Relaxed structures: In0.4375Al0.25Ga0.3125As0.875P0.125/In0.875Al0.125P on In0.8125Ga0.1875As(110)

Each layer is strained to the substrate's lattice, and an alloy is one quasirandom cell.

Bulk In0.4375Al0.25Ga0.3125As0.875P0.125, strained in its (110) plane (4 Al, 14 As, 5 Ga, 7 In and 2 P atoms), relaxed in r2SCAN+rVV10:
32
Lattice="8.4924 0 0 0 12.01 0 0 0 8.0732" pbc="T T T"
P 2.127 4.412 0.922
Al 4.296 0.039 1.04
As 6.359 4.287 1.018
In 4.252 5.904 0.995
In 8.481 5.904 0.999
As 6.244 10.459 1.001
As 2.244 10.66 1.018
In 8.441 12 0.987
P 4.351 1.421 3.022
In 2.196 2.923 3.024
As 8.4 7.606 3.014
As 8.388 1.532 3.114
Ga 6.288 2.884 3.061
As 4.336 7.491 3.115
In 2.154 9.033 3.065
Ga 6.336 9.034 3.056
Ga 4.283 0.061 5.02
As 6.255 4.399 5.042
In 8.443 5.95 5.049
As 2.124 10.765 5.035
Ga 8.45 0.045 5.062
As 2.237 4.537 5.125
Ga 4.299 5.965 5.058
As 6.36 10.564 5.061
As 0.002 1.625 6.972
Al 6.339 2.923 7.034
As 4.354 7.512 6.974
In 2.168 9.05 7.026
Al 6.336 9.029 7.042
As 4.255 1.513 7.076
Al 2.163 2.995 7.07
As 8.398 7.627 7.073

Bulk In0.875Al0.125P, strained in its (110) plane (2 Al, 14 In and 16 P atoms), relaxed in r2SCAN+rVV10:
32
Lattice="8.4924 0 0 0 12.01 0 0 0 8.0928" pbc="T T T"
P 6.369 10.437 0.915
P 2.133 4.526 1
P 6.36 4.498 1.01
In 4.265 6.007 0.988
In 8.473 6.019 0.988
P 2.119 10.527 1.013
In 4.263 11.954 0.997
In 8.472 11.957 0.996
P 8.485 1.492 3.034
P 4.244 7.527 3.035
P 0.003 7.556 3.045
P 4.259 1.401 3.133
In 6.352 2.946 3.05
In 2.143 2.956 3.051
In 2.142 9.014 3.059
In 6.351 9.009 3.056
P 6.368 4.522 5.058
P 2.125 4.55 5.07
In 4.265 6.012 5.081
In 8.474 6.016 5.079
P 2.231 10.621 5.06
Al 4.26 11.975 5.076
In 8.476 11.958 5.074
P 6.262 10.53 5.155
P 4.248 1.426 6.984
P 0 1.518 7.081
In 6.351 2.95 7.065
In 2.142 2.955 7.066
P 4.354 7.623 7.08
P 8.383 7.65 7.066
In 2.14 9.013 7.059
Al 6.348 9.032 7.062

A superlattice of the two layers (12 Al, 28 As, 10 Ga, 42 In and 36 P atoms), relaxed in r2SCAN:
128
Lattice="8.4924 0 0 0 12.01 0 0 0 32.3319" pbc="T T T"
Al 4.296 0.028 1.008
P 2.131 4.547 0.986
In 4.257 6.017 1.004
In 8.472 6.015 0.955
As 6.244 10.442 0.986
As 2.237 10.649 0.989
In 8.432 11.98 1.015
As 6.352 4.4 1.095
P 4.345 1.457 2.982
In 2.195 2.985 3.032
As 8.396 7.661 3.013
As 8.388 1.576 3.102
Ga 6.283 2.933 3.08
As 4.338 7.556 3.149
In 2.151 9.08 3.077
Ga 6.336 9.085 3.073
Ga 4.281 0.116 5.004
In 8.442 5.987 5.037
As 2.122 10.819 5.039
Ga 8.451 0.103 5.065
As 6.253 4.438 5.066
As 2.238 4.579 5.145
Ga 4.299 6.008 5.072
As 6.36 10.623 5.066
As 0.001 1.674 6.982
As 4.354 7.56 6.984
In 2.166 9.096 7.029
Al 6.336 9.078 7.042
As 4.254 1.561 7.068
Al 2.162 3.041 7.085
Al 6.338 2.968 7.053
As 8.395 7.67 7.063
P 2.126 4.461 9.006
In 8.441 0.033 9.064
Al 4.295 0.081 9.098
As 6.36 4.336 9.102
In 4.252 5.951 9.077
In 8.481 5.955 9.074
As 6.243 10.505 9.074
As 2.244 10.702 9.102
P 4.35 1.463 11.074
Ga 6.288 2.924 11.138
In 2.196 2.968 11.103
As 8.401 7.659 11.091
Ga 6.335 9.083 11.134
As 8.39 1.572 11.195
As 4.334 7.542 11.194
In 2.154 9.088 11.162
Ga 4.29 0.112 13.072
Ga 8.446 0.088 13.146
As 6.257 4.446 13.108
Ga 4.304 6.02 13.138
In 8.438 5.993 13.118
As 6.36 10.603 13.143
As 2.234 4.593 13.197
As 2.128 10.807 13.152
As 4.255 1.621 15.069
As 8.487 1.66 15.066
Al 2.146 3.037 15.126
Al 6.351 3.017 15.128
As 4.36 7.561 15.066
In 2.146 9.06 15.129
Al 6.357 9.077 15.137
As 8.388 7.633 15.168
P 2.128 4.396 17.082
P 6.367 4.384 17.074
In 4.26 5.893 17.118
P 6.362 10.463 17.075
In 8.478 11.976 17.115
In 8.48 5.907 17.172
P 2.125 10.537 17.188
In 4.257 11.973 17.162
P 4.246 7.462 19.141
P 8.484 1.449 19.192
In 2.142 2.896 19.19
In 6.354 2.893 19.174
P 0.005 7.497 19.191
In 2.145 8.964 19.192
In 6.352 8.961 19.179
P 4.261 1.368 19.319
P 2.126 4.509 21.198
P 6.369 4.48 21.179
In 4.267 5.971 21.211
In 8.474 5.974 21.234
P 2.234 10.564 21.201
Al 4.263 11.92 21.238
In 8.477 11.899 21.216
P 6.262 10.471 21.294
P 4.249 1.377 23.143
P 0.001 1.469 23.216
In 2.144 2.909 23.197
In 6.352 2.903 23.191
P 4.355 7.575 23.217
P 8.384 7.607 23.219
In 2.142 8.967 23.204
Al 6.347 8.984 23.208
P 6.36 4.447 25.236
P 2.134 4.477 25.229
In 4.267 5.957 25.216
In 8.473 5.968 25.224
P 6.367 10.394 25.153
P 2.121 10.486 25.243
In 8.471 11.914 25.228
In 4.264 11.914 25.258
P 8.483 1.449 27.266
In 2.141 2.911 27.287
In 6.355 2.905 27.288
P 0.003 7.503 27.28
P 4.248 7.477 27.265
In 2.144 8.96 27.276
In 6.353 8.962 27.292
P 4.261 1.363 27.402
P 2.128 4.493 29.315
P 6.367 4.474 29.308
In 4.261 5.956 29.31
In 8.478 5.971 29.321
P 2.233 10.578 29.261
Al 4.257 11.925 29.344
In 8.485 11.914 29.306
P 6.265 10.493 29.389
P 4.249 1.321 31.314
P 0.007 1.484 31.303
In 2.161 2.91 31.327
In 6.338 2.862 31.289
P 4.349 7.576 31.298
P 8.387 7.643 31.28
In 2.159 9 31.271
Al 6.327 8.985 31.279
